Relaxed structures: amorphous Ge13Te60S27

A learned potential made each cell by melting and quenching, and DFT then relaxed it at 0 K.

A cell of the glass, with its volume free (13 Ge, 27 S and 60 Te atoms), relaxed in r2SCAN+rVV10:
100
Lattice="14.9781 0 0 0 14.9781 0 0 0 14.9781" pbc="T T T"
Te 3.183 14.128 0.207
Te 10.943 2.432 0.589
Te 12.324 4.719 0.578
S 1.643 11.888 0.592
Te 6.671 6.555 1.184
Te 2.457 8.079 1.161
S 13.548 13.6 1.229
Te 6.53 13.055 1.344
Te 8.748 11.289 1.753
Te 3.651 2.574 1.994
Te 0.942 5.99 2.07
Ge 0.411 12.731 2.185
Te 7.499 0.551 2.529
Te 13.699 7.761 2.555
Te 7.339 4.301 2.689
Te 5.179 8.894 2.813
Te 11.455 10.017 2.937
Te 12.036 13.693 3.135
Te 12.24 5.556 3.375
S 1.505 14.22 3.517
S 4.109 10.979 3.595
Te 5.022 0.81 3.668
Te 9.659 7.454 3.896
S 14.812 11.326 3.885
Te 12.742 1.164 4.196
Te 7.666 9.625 4.173
Te 10.385 2.59 4.262
S 3.918 5.62 4.422
S 0.709 3.572 4.572
S 1.519 8.6 4.824
Te 7.982 5.515 5.088
Ge 0.848 12.845 5.149
Ge 3.061 10.144 5.347
Te 7.282 13.327 5.321
Ge 2.566 4.281 5.617
Te 10.701 10.321 5.68
Ge 2.969 7.176 5.758
S 3.41 2.339 6.309
Te 13.413 6.222 6.28
Te 10.713 13.023 6.272
Te 5.833 2.665 6.39
Te 14.137 3.519 6.444
S 2.376 11.932 6.504
S 14.71 14.205 6.545
S 4.349 8.732 6.58
Te 6.476 11.101 6.712
Te 9.567 1.812 6.822
S 2.081 5.758 7.227
Ge 13.071 12.926 7.4
S 13.807 10.813 7.543
Te 5.803 14.768 7.558
Te 11.041 5.774 7.805
Te 8.018 8.348 8.209
Te 11.447 3.107 8.436
Te 4.984 12.363 8.828
S 1.791 9.644 8.895
Te 5.637 3.42 9.168
Te 10.402 9.105 9.213
S 0.069 1.266 9.377
Ge 0.028 10.92 9.43
S 12.498 13.711 9.432
Te 4.363 0.976 9.852
S 2.1 3.754 9.937
Te 8.789 4.911 9.875
S 1.068 12.815 9.943
S 14.953 6.782 9.975
Te 6.78 6.712 10.373
S 3.577 7.07 10.357
Ge 14.43 14.333 10.376
Ge 1.653 8.137 10.497
Te 8.225 1.561 10.575
Te 8.161 12.3 10.596
S 13.461 10.097 10.855
Ge 0.58 2.582 11.156
Te 5.963 10.639 11.182
Ge 3.089 5.116 11.393
S 13.674 3.866 11.576
Te 10.704 5.887 11.618
Te 9.912 10.501 11.718
Te 10.107 14.917 11.768
Ge 14.727 5.776 11.944
Te 6.194 0.052 11.978
Te 5.452 4.509 12.272
S 1.608 9.111 12.517
Ge 14.385 9.196 12.706
Te 4.102 12.596 12.932
Te 14.073 14.649 12.896
Te 1.514 1.064 13.124
S 1.652 5.387 13.095
S 13.493 7.158 13.209
Te 7.062 9.632 13.623
Te 8.959 5.917 13.78
Te 8.518 14.606 14.059
Te 8.51 3.28 14.282
Te 10.301 12.166 14.378
S 13.883 10.432 14.493
Te 4.644 1.684 14.563
Te 4.242 6.386 14.788
Te 11.632 9.601 14.802
Te 4.859 10.687 14.957

A cell of the glass, with its volume free (13 Ge, 27 S and 60 Te atoms), relaxed in r2SCAN+rVV10:
100
Lattice="14.9845 0 0 0 14.9845 0 0 0 14.9845" pbc="T T T"
Te 10.282 0.112 0.071
Te 12.901 13.365 0.08
Te 4.776 4.81 0.201
S 0.932 6.962 0.221
Te 11.099 11.072 0.471
Te 8.827 12.727 0.477
Te 4.556 13.861 0.774
S 3.619 8.54 1.21
Te 11.63 7 1.458
S 5.105 1.88 1.779
S 8.645 3.233 1.752
Ge 0.453 12.363 2.041
Ge 4.097 6.5 2.051
Ge 9.722 1.326 2.354
Ge 0.619 6.734 2.416
S 6.543 10.258 2.441
Te 0.619 14.913 2.377
S 2.576 11.688 2.511
Ge 6.953 2.244 2.877
Ge 2.551 9.511 2.93
Te 13.439 5.445 3.023
S 5.988 6.678 3.293
S 0.487 8.807 3.312
S 2.434 5.775 3.373
S 13.887 11.374 3.417
S 8.023 0.378 3.483
Te 9.895 7.803 3.526
S 11.481 1.694 3.678
S 12.508 12.837 3.799
Ge 5.765 8.767 3.956
Ge 7.274 11.18 4.343
Te 2.761 2.496 4.372
S 9.274 12.119 4.361
Te 2.588 14.773 4.385
S 6.577 3.598 4.671
S 3.745 9.189 4.796
S 5.685 12.688 4.754
Te 0.126 3.13 5.003
Te 11.665 9.255 4.99
Te 10.521 3.422 5.198
S 7.151 9.328 5.631
Ge 12.794 13.131 5.997
S 2.006 11.699 6.171
Te 12.501 6.952 6.428
S 14.499 14.514 6.382
Te 6.579 2.038 6.454
Ge 9.464 12.427 6.592
Te 9.27 6.182 6.7
S 10.983 14.055 6.826
Te 3.74 6.268 6.855
Te 0.888 6.838 6.862
Ge 5.915 12.948 6.935
Te 9.327 2.051 7.185
S 13.533 11.357 7.205
Ge 0.349 12.67 7.288
S 4.336 14.474 7.395
Te 0.06 4.311 7.488
S 7.876 13.657 7.63
Te 9.922 10.171 7.83
Ge 3.207 12.575 7.827
Te 6.871 5.166 8.164
S 4.987 11.265 8.151
Te 3.756 3.925 8.28
Te 12.409 7.254 9.107
Te 13.054 1.717 9.169
S 1.503 13.14 9.173
Te 9.728 6.181 9.409
Te 3.87 7.745 9.716
Te 6.769 7.492 9.759
Te 8.363 10.775 10.018
Te 0.572 9.766 10.072
Te 6.732 1.214 10.261
Te 13.312 14.29 10.509
Te 2.162 2.026 10.585
Te 9.144 2.544 10.762
Te 2.897 4.884 10.763
Te 13 10.911 10.951
Te 13.879 3.504 11.112
Te 10.57 14.337 11.266
Te 4.574 12.602 11.655
Te 14.97 7.404 11.86
Te 10.213 11.636 11.932
Te 5.832 3.973 12.022
Te 2.168 10.855 12.117
Te 11.585 4.421 12.243
Te 7.212 14.168 12.174
Te 10.251 8.311 12.499
Te 3.838 8.469 12.501
Te 12.989 8.97 13.139
Te 2.764 1.172 13.169
Te 8.25 3.232 13.283
Te 5.994 6.485 13.268
Te 14.243 1.521 14.183
Te 13.947 5.868 14.175
Te 4.948 11.633 14.192
Te 1.555 3.227 14.494
Te 6.393 0.671 14.574
Te 12.07 2.907 14.872
Te 9.052 8.711 14.915
S 14.901 11.819 14.954

A cell of the glass, with its volume free (13 Ge, 27 S and 60 Te atoms), relaxed in r2SCAN+rVV10:
100
Lattice="14.9304 0 0 0 14.9304 0 0 0 14.9304" pbc="T T T"
Te 12.225 1.526 0.006
Te 4.755 7.046 0.339
S 0.585 13.916 0.285
Ge 14.756 1.131 0.626
Te 12.109 4.171 0.59
Te 0.493 6.213 0.594
Te 8.674 14.454 0.76
Te 8.463 8.551 1.133
Te 10.81 9.995 1.163
Te 6.532 10.647 1.397
Te 4.674 4.504 1.513
Te 2.461 7.872 1.636
S 14.499 10.682 1.561
Te 4.118 12.791 1.824
Ge 14.496 12.874 1.951
S 12.381 13.6 2.12
S 3.601 1.527 2.168
S 12.209 8.277 2.54
Te 8.196 5.007 2.701
S 14.755 1.498 2.835
Te 7.683 2.288 2.889
Ge 13.489 9.855 3.423
Te 9.279 12.97 3.416
Ge 1.918 2.059 3.537
Te 5 14.896 3.498
Te 1.248 4.589 3.64
Te 12.071 3.424 3.677
Te 10.443 0.875 3.997
Ge 6.477 10.515 3.998
S 0.201 13.168 4.066
Ge 12.892 13.213 4.294
Te 10.301 5.334 4.442
S 7.959 8.915 4.535
S 0.254 8.959 4.628
S 4.359 10.114 4.615
S 12.185 11.139 4.731
Te 3.512 5.629 4.786
Te 7.126 12.826 5.106
S 2.326 1.441 5.608
S 12.077 14.754 5.639
Te 8.528 2.396 5.915
Te 4.546 3.1 5.944
S 12.137 8.099 6.152
Te 0.186 3.206 6.426
Te 6.789 4.876 6.442
S 2.216 12.865 6.424
Ge 14.189 8.819 6.626
Ge 7.968 9.142 6.764
Ge 4.57 10.135 6.838
S 12.981 4.363 7
Te 6.138 0.84 7.401
Te 9.176 11.404 7.361
S 9.038 7.332 7.526
S 5.95 8.566 7.585
S 2.636 9.322 7.57
S 14.248 10.793 7.75
Ge 1.491 11.24 7.796
S 5.377 11.973 7.83
S 0.281 7.293 7.907
Ge 11.053 8.108 8.11
Ge 3.546 13.235 8.197
Te 10.141 2.431 8.287
Ge 13.652 5.787 8.513
S 4.169 0.287 8.891
Te 8.83 0.072 9.029
Te 0.684 2.279 9.078
Te 6.115 5.224 9.107
Te 3.244 5.245 9.193
Te 10.979 10.39 9.306
Te 13.2 0.832 9.543
S 11.766 6.489 9.489
S 2.201 12.226 9.69
Te 11.005 13.682 10.272
Te 0.146 4.718 10.454
Te 7.744 9.599 10.617
Te 8.684 4.484 10.987
Te 7.303 12.741 11.029
Te 1.478 9.29 11.227
Te 14.083 7.841 11.613
Te 14.433 14.335 11.648
S 10.888 3.47 11.693
Te 3.919 6.021 11.747
Te 6.568 0.422 11.938
Te 5.514 9.168 12.068
Te 9.735 8.356 12.177
Te 1.821 0.641 12.267
Te 4.431 3.284 12.271
Te 4.831 12.046 12.534
S 12.636 11.189 12.695
Te 12.142 5.149 12.779
Te 8.245 6.213 13.094
Te 0.984 11.094 13.233
Te 11.473 13.107 13.171
Te 8.928 1.038 13.277
Te 1.386 2.664 14.17
Te 13.673 7.964 14.349
Te 5.055 14.31 14.34
Te 6.153 3.324 14.416
Te 9.112 11.983 14.372
Te 3.327 10.535 14.586

A cell of the glass, with its volume free (13 Ge, 27 S and 60 Te atoms), relaxed in r2SCAN+rVV10:
100
Lattice="14.7517 0 0 0 14.7517 0 0 0 14.7517" pbc="T T T"
Ge 0.057 7.931 0.095
Te 4.69 0.601 0.236
Te 1.32 1.301 0.216
Te 12.227 7.665 0.304
Te 7.92 12.597 0.732
Te 5.303 3.181 0.989
Ge 12.589 5.195 1.051
S 3.411 9.162 1.089
Te 3.955 11.665 1.118
Te 11.374 13.709 1.416
S 9.286 8.632 1.547
S 10.589 4.311 1.559
Ge 7.083 8.735 1.605
Te 2.868 4.093 1.935
S 0.813 7.336 2.036
Te 5.89 13.908 2.242
S 6.084 6.854 2.332
Te 13.694 12.764 2.452
Te 14.102 4.765 3.146
Te 13.321 8.892 3.33
S 6.393 10.049 3.321
Te 2.431 12.1 3.425
Te 0.251 0.506 3.484
Te 8.615 1.478 3.647
Te 9.593 13.183 3.613
Te 12.872 2.287 3.726
Te 9.541 7.734 3.848
Te 2.803 2.234 4.006
Ge 5.41 8.144 4.01
Te 7.608 4.138 4.067
S 3.21 8.362 4.302
Te 11.052 9.754 4.884
Te 5.337 3.293 5.394
Te 11.43 5.369 5.401
Te 0.353 9.664 5.398
Te 6.489 0.731 5.541
Te 4.096 12.099 5.704
S 5.826 7.235 6.04
Te 11.965 14.43 6.064
Ge 3.602 7.482 6.309
Te 14.685 12.461 6.251
Te 3.607 14.734 6.435
S 2.51 5.553 6.481
Te 8.249 12.877 6.504
Te 7.805 10.112 6.604
Te 9.744 1.271 6.892
Te 9.145 5.965 6.883
Te 14.612 3.186 7.259
Te 13.763 8.186 7.396
Te 12.094 4.107 7.85
Te 10.971 12.345 7.9
Te 14.058 0.559 8.002
S 3.096 8.818 8.04
Te 10.263 7.909 8.496
Ge 2.941 5.265 8.681
S 6.994 3.136 8.764
Te 13.709 12.026 8.769
Ge 1.138 8.064 8.902
S 3.332 3.131 9.19
Te 6.983 9.845 9.232
Te 4.918 12.139 9.286
Te 3.11 14.329 9.29
S 4.889 6.127 9.358
Te 7.247 13.893 9.483
Te 9.967 0.915 9.658
Te 12.346 6.579 9.845
Ge 5.318 3.988 9.946
S 1.241 6.055 9.881
Te 8.831 3.642 10.327
S 0.728 9.622 10.482
Te 8.985 11.458 10.57
S 13.238 3.245 10.836
Te 7.829 6.46 10.912
Te 14.614 1.048 11.206
Te 12.436 9.117 11.253
Te 1.44 13.234 11.539
Te 6.555 0.066 12.086
S 5.47 3.584 12.145
Te 11.505 12.904 12.112
S 3.711 9.577 12.239
Te 9.851 9.19 12.282
Te 1.957 2.334 12.44
Ge 1.568 8.973 12.464
S 10.609 4.784 12.642
Ge 12.354 3.367 12.836
Ge 6.394 5.567 12.825
Te 9.839 0.547 13.118
S 1.055 6.904 13.102
Te 6.284 12.301 13.198
S 4.407 6.318 13.649
S 11.895 1.527 14.002
Ge 4.529 8.507 14.038
S 0.4 10.042 14.054
S 13.873 4.233 14.243
S 6.662 9.19 14.19
Te 10.773 11.252 14.203
Te 0.957 13.398 14.293
S 8.32 2.255 14.359
Ge 9.37 4.16 14.411
S 7.691 5.608 14.692

A cell of the glass, with its volume free (13 Ge, 27 S and 60 Te atoms), relaxed in r2SCAN+rVV10:
100
Lattice="14.9609 0 0 0 14.9609 0 0 0 14.9609" pbc="T T T"
S 5.18 14.517 0.093
Te 9.236 1.958 0.543
S 7.582 11.672 0.536
S 14.539 7.193 0.816
S 6.718 7.776 0.802
Ge 3.207 13.769 0.832
Ge 13.325 11.165 1.161
Ge 1.091 8.786 1.281
S 13.445 13.407 1.311
Ge 3.158 2.246 1.431
S 1.409 3.697 1.421
S 3.582 11.701 1.642
Ge 11.215 13.207 1.587
Te 8.777 4.381 1.778
Te 4.784 6.58 1.821
S 11.174 10.968 1.843
S 2.275 0.272 2.201
Te 11.494 4.697 2.382
S 0.04 10.435 2.439
Te 8.257 0.366 2.583
Te 5.271 2.862 2.735
Te 2.943 8.209 3.07
S 10.419 14.406 3.286
Te 13.716 1.549 3.663
Te 11.381 7.324 3.668
Te 8.443 7.02 4.411
Te 5.594 11.75 4.529
Te 11.394 2.797 4.6
Te 14.018 5.936 4.699
Te 14.234 13.127 4.748
Te 8.576 10.336 4.845
Te 1.451 4.339 4.882
Te 4.26 1.334 5.164
Te 5.525 6.919 5.151
Te 11.376 9.93 5.209
Te 8.765 4.5 5.468
Te 6.706 14.057 5.542
Te 0.037 8.658 5.552
Te 0.053 1.902 6.078
Te 9.382 12.836 6.074
Te 0.887 11.459 6.206
Te 4.114 10.751 6.703
Te 11.02 0.545 6.82
Te 2.824 5.393 7.05
Te 13.588 14.444 7.116
Te 5.379 2.865 7.199
Te 2.681 14.508 7.225
Te 7.994 1.744 7.41
Te 5.647 7.096 7.942
Te 11.49 9.022 7.851
Te 9.559 5.159 8.16
Te 8.98 7.824 8.15
Te 14.835 8.468 8.364
Te 6.146 9.798 8.355
Te 8.778 12.257 8.714
Te 13.74 5.191 8.826
Te 1.905 1.736 8.886
Te 4.644 13.319 8.888
Te 11.558 11.927 9.352
Te 1.436 4.964 9.515
Te 13.134 2.586 9.624
Te 2.274 9.111 9.592
Te 8.022 0.376 9.824
Te 6.617 4.457 10.011
Te 1.89 11.86 10.107
Te 11.493 14.426 10.733
S 4.273 4.166 10.777
Te 14.184 11.23 10.847
Te 10.742 3.024 10.936
Te 4.672 0.182 10.982
Te 1.904 0.168 11.192
S 11.575 7.566 11.154
Te 7.587 2.513 11.695
Te 13.745 6.966 12.041
Te 8.565 9.604 12.059
S 5.286 7.446 12.343
Te 13.599 13.501 12.318
Ge 4.349 5.428 12.601
S 7.489 13.401 12.6
S 0.088 3.124 12.777
S 10.284 11.113 12.798
S 8.709 5.94 12.941
Ge 10.102 7.691 12.855
S 4.751 11.177 13.142
S 2.275 5.714 13.365
Te 11.429 3.872 13.522
Ge 6.757 6.624 13.85
Te 13.328 1.983 14.027
Ge 9.006 12.474 13.969
S 3.404 2.177 14.143
S 5.817 4.594 14.089
S 13.597 10.434 14.058
S 1.816 13.1 14.144
Ge 1.735 3.68 14.172
Ge 13.25 8.221 14.241
S 2.006 9.242 14.212
Ge 6.057 12.661 14.16
Ge 2.976 11.192 14.502
S 10.439 14.04 14.609
S 11.101 7.836 14.841

A cell of the glass, with its volume free (13 Ge, 27 S and 60 Te atoms), relaxed in r2SCAN+rVV10:
100
Lattice="14.8994 0 0 0 14.8994 0 0 0 14.8994" pbc="T T T"
Te 3.916 1.315 0.266
S 14.459 9.242 0.258
Te 13.655 0.929 0.448
S 5.842 7.139 0.374
Ge 7.481 8.813 0.357
Te 0.01 4.908 0.61
Ge 1.236 10.597 0.717
Te 8.089 3.495 1.007
Ge 4.617 10.696 0.987
Ge 12.79 10.308 1.316
Ge 14.629 13.569 1.262
S 1.558 3.361 1.545
Te 9.546 0.056 1.679
S 4.199 12.784 1.654
S 2.638 6.938 2.006
Te 10.408 4.56 2.102
Te 9.591 8.742 2.107
S 13.036 12.339 2.23
Ge 4.719 7.573 2.271
Te 9.146 12.352 2.545
Te 3.454 4.577 2.628
Te 12.016 0.944 2.734
S 1.15 14.308 2.838
S 5.085 9.666 2.893
S 1.411 10.634 2.935
Te 4.436 1.714 3.019
S 12.17 9.07 3.008
Te 13.793 5.756 3.115
Ge 2.505 12.559 3.149
Te 9.307 6.495 3.668
S 5.574 6.477 4.122
Te 7.135 12.515 4.405
Te 13.967 3.373 4.473
Te 7.932 2.552 4.631
S 3.311 12.703 5.216
Te 2.636 1.287 5.427
S 2.125 7.763 5.545
Te 11.922 11.219 5.477
Te 13.731 0.056 5.555
Ge 4.324 7.365 5.739
Te 1.567 3.716 5.767
Te 13.559 8.743 5.986
Te 11.143 14.031 6.09
Te 9.844 3.553 6.231
S 4.944 9.454 6.286
Te 1.422 11.68 6.541
Te 6.118 1.387 6.596
Te 12.719 6.132 6.616
Te 8.639 9.307 6.753
Ge 2.777 9.507 6.829
Te 8.276 12.152 6.907
Te 8.565 5.782 7.411
S 4.548 5.948 7.475
Te 0.109 14.869 8.014
Te 12.569 12.047 8.057
Te 8.06 0.337 8.213
Te 14.349 9.769 8.476
Te 4.102 0.373 8.711
Te 10.983 6.156 8.727
Te 0.083 2.596 8.797
S 2.773 9.05 9.04
S 1.215 5.859 9.065
Ge 3.223 6.878 9.059
Te 8.565 8.884 9.465
Te 6.765 4.286 9.929
Te 8.896 2.557 9.989
Te 6.109 10.117 9.99
Te 10.011 11.947 10.057
Te 2.456 12.685 10.071
Te 10.97 14.64 10.305
Te 6.005 13.985 10.374
Te 2.904 2.364 10.632
S 4.302 6.454 10.962
S 13.239 5.519 11.067
Te 13.368 2.115 11.206
Ge 0.61 5.802 11.234
Te 0.677 11.021 11.354
S 11.813 9.006 11.55
Te 13.377 12.754 11.512
Te 5.094 8.566 11.947
Te 5.222 3.192 12.125
Te 0.003 0.118 12.245
Te 10.067 4.406 12.244
Ge 13.119 7.371 12.33
Te 8.325 12.378 12.346
Te 4.043 13.422 12.342
S 0.433 7.746 12.369
Te 7.48 1.456 12.647
Te 1.708 4.105 12.765
Te 9.981 14.605 13.075
S 8.622 8.602 13.177
Ge 10.796 8.86 13.587
Te 11.422 2.567 13.802
Te 7.998 5.315 13.901
S 12.02 7.08 14.279
S 6.352 10.701 14.51
S 3.023 9.742 14.638
S 0.936 12.571 14.598
Te 6.147 14.688 14.553
S 11.166 10.772 14.698
